Relaxed crystal structures

BaXeF8 (P422), relaxed in r2SCAN+rVV10:
{"group": "P422", "cell": {"a": 5.371, "c": 5.037}, "sites": [["Xe", "1a", 0, 0, 0], ["Ba", "1d", 0.5, 0.5, 0.5], ["F", "8p", 0.2908, 0.1331, 0.2179]]}

BaKrF8 (P422), relaxed in r2SCAN+rVV10:
{"group": "P422", "cell": {"a": 5.325, "c": 4.942}, "sites": [["Kr", "1a", 0, 0, 0], ["Ba", "1d", 0.5, 0.5, 0.5], ["F", "8p", 0.2919, 0.1269, 0.2174]]}

BaMoF8 (P422), relaxed in r2SCAN+rVV10:
{"group": "P422", "cell": {"a": 5.264, "c": 4.906}, "sites": [["Mo", "1a", 0, 0, 0], ["Ba", "1d", 0.5, 0.5, 0.5], ["F", "8p", 0.2827, 0.1253, 0.2134]]}

Ba3Rh2F12 (Pn-3m), relaxed in r2SCAN+rVV10:
{"group": "Pn-3m", "origin": 2, "cell": {"a": 8.148}, "sites": [["Ba", "6d", 0.25, 0.75, 0.75], ["Rh", "4b", 0, 0, 0], ["F", "24k", 0.011, 0.011, 0.7582]]}

Ba3Co2F12 (Pn-3m), relaxed in r2SCAN+rVV10:
{"group": "Pn-3m", "origin": 2, "cell": {"a": 7.991}, "sites": [["Ba", "6d", 0.25, 0.75, 0.75], ["Co", "4b", 0, 0, 0], ["F", "24k", 0.0063, 0.0063, 0.77]]}

BaPtF4 (I4/mcm), relaxed in r2SCAN+rVV10:
{"group": "I4/mcm", "cell": {"a": 6.257, "c": 10.587}, "sites": [["Ba", "4a", 0, 0, 0.25], ["Pt", "4d", 0, 0.5, 0], ["F", "16l", 0.1585, 0.6585, 0.1326]]}

BaPdF4 (P4/mbm), relaxed in r2SCAN+rVV10:
{"group": "P4/mbm", "cell": {"a": 6.017, "c": 5.643}, "sites": [["Ba", "2a", 0, 0, 0], ["Pd", "2c", 0, 0.5, 0.5], ["F", "8k", 0.1647, 0.6647, 0.2523]]}

BaPdF4 (I4/mcm), relaxed in r2SCAN+rVV10:
{"group": "I4/mcm", "cell": {"a": 6.075, "c": 22.179}, "sites": [["Ba", "4a", 0, 0, 0.25], ["Ba", "4c", 0, 0, 0], ["Pd", "8g", 0, 0.5, 0.1262], ["F", "16l", 0.1642, 0.6642, 0.0635], ["F", "16l", 0.163, 0.663, 0.1891]]}
